Relaxed structures: Pmmn CuTe(001) on Pbam Ca2SnO4(010)

3 cells of CuTe(001) on 2 of Ca2SnO4(010), with [100] along [001]; the film is strained by +2.3% and −3.8% in the plane and +0.8% along its normal. The learned potential PET-MAD placed the film on the substrate, for up to three pairs of terminations. DFT then relaxed up to 6 Å on each side of the interface, with the rest of the substrate held and the rest of the film rigid, and the same atoms of each slab alone.

The interface (16 Ca, 12 Cu, 32 O, 8 Sn and 12 Te atoms), relaxed in r2SCAN+rVV10:
80
Lattice="3.2679 0 0 0 11.4959 0 0 0 44.8" pbc="T T F"
O 0 1.084 6.601
O 0 6.832 6.601
Sn 1.633 5.712 7.212
Sn 1.633 11.46 7.212
O 0 4.421 7.58
O 0 10.169 7.58
Ca 0 2.467 8.782
Ca 0 8.215 8.782
O 1.632 0.795 9.037
O 1.632 6.543 9.037
O 1.632 3.655 10.049
O 1.632 9.403 10.049
Ca 3.267 5.342 10.234
Ca 3.267 11.09 10.234
O 0 1.569 11.48
O 0 7.317 11.48
Sn 1.634 2.874 11.922
Sn 1.634 8.622 11.922
O 0 4.179 12.398
O 0 9.927 12.398
Ca 0 0.403 13.681
Ca 0 6.151 13.681
O 1.634 2.088 13.793
O 1.634 7.836 13.793
O 1.634 4.962 14.892
O 1.634 10.71 14.892
Ca 0 3.277 15.004
Ca 0 9.024 15.004
O 0 1.305 16.287
O 0 7.053 16.287
Sn 1.634 0 16.762
Sn 1.634 5.748 16.762
O 0 4.443 17.238
O 0 10.191 17.238
Ca 0 2.471 18.521
Ca 0 8.219 18.521
O 1.634 0.786 18.633
O 1.634 6.534 18.633
O 1.634 3.662 19.715
O 1.634 9.402 19.711
Ca 0 5.346 19.83
Ca 0 11.091 19.831
O 0 1.587 21.116
O 0 7.319 21.124
Sn 1.634 2.892 21.587
Sn 1.634 8.627 21.583
O 0 4.197 22.044
O 0 9.924 22.024
Ca 0 0.455 23.323
Ca 0 6.189 23.339
O 1.634 2.171 23.487
O 1.634 7.887 23.491
O 1.634 10.803 24.417
Ca 0 3.518 24.511
O 1.634 5.036 24.512
Ca 0 9.303 24.459
Te 1.633 6.054 27.232
Te 1.634 2.054 27.303
Te 1.635 9.71 27.451
Cu 1.635 4.072 28.94
Cu 1.634 0.185 29.11
Cu 1.635 7.827 29.194
Cu 0.001 5.942 29.444
Cu 0 2.141 29.467
Cu 0 9.755 29.633
Te 0.001 0.249 31.246
Te 3.267 4.053 31.172
Te 0.001 7.793 31.315
Te 1.634 2.097 34.601
Te 1.634 5.929 34.601
Te 1.634 9.761 34.601
Cu 1.643 0.18 36.322
Cu 1.643 4.012 36.322
Cu 1.643 7.844 36.322
Cu 0.006 2.092 36.736
Cu 0.006 5.925 36.736
Cu 0.006 9.756 36.736
Te 0.001 0.177 38.467
Te 0.001 4.009 38.467
Te 0.001 7.841 38.467

The strained slab of Pmmn CuTe(001) alone (12 Cu and 12 Te atoms), relaxed in r2SCAN+rVV10:
24
Lattice="3.2679 0 0 0 11.4959 0 0 0 24" pbc="T T F"
Te 1.63 2.107 6.486
Te 1.629 5.939 6.486
Te 1.63 9.771 6.486
Cu 1.63 0.191 8.222
Cu 1.63 4.023 8.222
Cu 1.631 7.855 8.222
Cu 3.264 2.107 8.643
Cu 3.264 5.939 8.643
Cu 3.263 9.771 8.642
Te 3.264 0.192 10.37
Te 3.264 4.024 10.37
Te 3.264 7.856 10.37
Te 1.633 2.114 13.578
Te 1.633 5.946 13.578
Te 1.633 9.778 13.578
Cu 1.642 0.197 15.299
Cu 1.642 4.029 15.299
Cu 1.642 7.861 15.299
Cu 0.004 2.109 15.714
Cu 0.004 5.941 15.714
Cu 0.004 9.773 15.714
Te 0 0.194 17.445
Te 0 4.026 17.445
Te 0 7.858 17.445

The interface (16 Ca, 12 Cu, 32 O, 8 Sn and 12 Te atoms), relaxed in r2SCAN+rVV10:
80
Lattice="3.2679 0 0 0 11.4959 0 0 0 44.8" pbc="T T F"
O 1.631 3.879 6.502
O 1.631 9.627 6.502
Ca 3.266 5.237 6.739
Ca 3.266 10.985 6.739
O 0 1.515 7.807
O 0 7.263 7.807
Sn 1.634 2.851 8.237
Sn 1.634 8.599 8.237
O 3.267 4.139 8.818
O 3.267 9.887 8.818
Ca 0.001 0.41 10.059
O 1.634 2.075 10.119
Ca 0.001 6.158 10.059
O 1.634 7.823 10.119
O 1.633 4.96 11.236
O 1.633 10.708 11.236
Ca 0 3.277 11.332
Ca 0 9.024 11.332
O 0 1.305 12.616
O 0 7.053 12.616
Sn 1.634 0 13.091
Sn 1.634 5.748 13.091
O 0 4.443 13.566
O 0 10.191 13.566
Ca 0 2.471 14.85
Ca 0 8.219 14.85
O 1.634 0.786 14.961
O 1.634 6.534 14.961
O 1.634 3.66 16.061
O 1.634 9.408 16.061
Ca 0 5.345 16.172
Ca 0 11.093 16.172
O 0 1.569 17.456
O 0 7.317 17.456
Sn 1.634 2.874 17.931
Sn 1.634 8.622 17.931
O 0 4.179 18.407
O 0 9.927 18.407
Ca 0 0.409 19.708
Ca 3.268 6.157 19.709
O 1.634 2.093 19.792
O 1.634 7.834 19.793
O 1.633 4.961 20.929
O 1.634 10.702 20.913
Ca 3.268 3.292 20.955
Ca 0 9.036 20.959
O 3.268 1.273 22.208
O 3.267 7.028 22.236
Sn 1.633 5.741 22.81
Sn 1.633 11.476 22.793
O 3.267 4.417 23.241
O 3.267 10.149 23.217
Ca 3.267 2.38 24.264
Ca 3.266 8.145 24.304
O 1.633 1.002 24.528
O 1.633 6.761 24.56
Te 0.049 5.601 27.322
Te 0.052 9.545 27.397
Te 0.05 1.841 27.502
Cu 0.049 7.554 29.048
Cu 0.048 3.772 29.189
Cu 0.049 11.406 29.196
Cu 1.683 5.662 29.486
Cu 1.683 1.848 29.65
Cu 1.683 9.469 29.558
Te 1.682 3.805 31.333
Te 1.683 7.54 31.252
Te 1.683 11.379 31.321
Te 0.053 1.832 34.656
Te 0.053 5.663 34.656
Te 0.053 9.495 34.656
Cu 0.062 3.747 36.377
Cu 0.062 7.579 36.377
Cu 0.062 11.411 36.377
Cu 1.693 1.827 36.792
Cu 1.693 5.659 36.792
Cu 1.693 9.491 36.792
Te 1.688 3.743 38.523
Te 1.688 7.575 38.523
Te 1.688 11.407 38.523

The interface (16 Ca, 12 Cu, 32 O, 8 Sn and 12 Te atoms), relaxed in r2SCAN+rVV10:
80
Lattice="3.2679 0 0 0 11.4959 0 0 0 44.8" pbc="T T F"
O 1.634 0.706 6.776
Ca 0.001 2.175 6.778
O 1.634 6.454 6.776
Ca 0.001 7.923 6.778
O 1.634 3.589 7.755
O 1.634 9.336 7.755
Ca 0.001 5.294 7.904
Ca 0.001 11.042 7.904
O 3.267 1.556 9.224
O 3.267 7.304 9.224
Sn 1.634 2.86 9.66
Sn 1.634 8.608 9.66
O 0 4.165 10.134
O 0 9.913 10.134
Ca 0 0.403 11.417
Ca 0 6.151 11.417
O 1.634 2.088 11.528
O 1.634 7.836 11.528
O 1.634 4.962 12.628
O 1.634 10.71 12.628
Ca 0 3.277 12.739
Ca 0 9.024 12.739
O 0 1.305 14.023
O 0 7.053 14.023
Sn 1.634 0 14.498
Sn 1.634 5.748 14.498
O 0 4.443 14.973
O 0 10.191 14.973
Ca 0 2.471 16.257
Ca 0 8.219 16.257
O 1.634 0.786 16.369
O 1.634 6.534 16.369
O 1.634 3.66 17.468
O 1.634 9.408 17.468
Ca 0 5.345 17.58
Ca 0 11.093 17.58
O 0 1.569 18.863
O 0 7.317 18.863
Sn 1.634 2.874 19.338
Sn 1.634 8.622 19.338
O 0 4.178 19.782
O 0 9.926 19.781
Ca 0 6.159 21.021
Ca 0 0.394 21.05
O 1.634 2.084 21.203
O 1.634 7.85 21.221
O 1.634 4.978 22.19
O 1.634 10.688 22.258
Ca 0 3.287 22.427
Ca 0 9.015 22.505
O 0 1.323 23.61
O 0 7.042 23.736
Sn 1.634 5.737 24.044
Sn 1.634 0.079 24.061
O 0 4.541 24.532
O 0 10.435 24.669
Te 1.631 1.645 27.074
Te 1.63 9.201 27.17
Te 1.63 5.552 27.278
Cu 1.63 11.201 28.801
Cu 1.631 3.538 28.874
Cu 1.63 7.409 29.031
Cu 3.264 1.608 29.243
Cu 3.264 9.308 29.311
Cu 3.264 5.478 29.426
Te 3.264 3.488 31.028
Te 3.264 11.224 31.013
Te 3.264 7.424 31.141
Te 1.63 1.641 34.403
Te 1.63 5.473 34.403
Te 1.63 9.304 34.403
Cu 1.639 3.555 36.124
Cu 1.639 7.387 36.124
Cu 1.639 11.219 36.124
Cu 0.001 1.636 36.539
Cu 0.001 5.468 36.539
Cu 0.001 9.3 36.539
Te 3.265 3.552 38.27
Te 3.265 7.384 38.27
Te 3.265 11.216 38.27
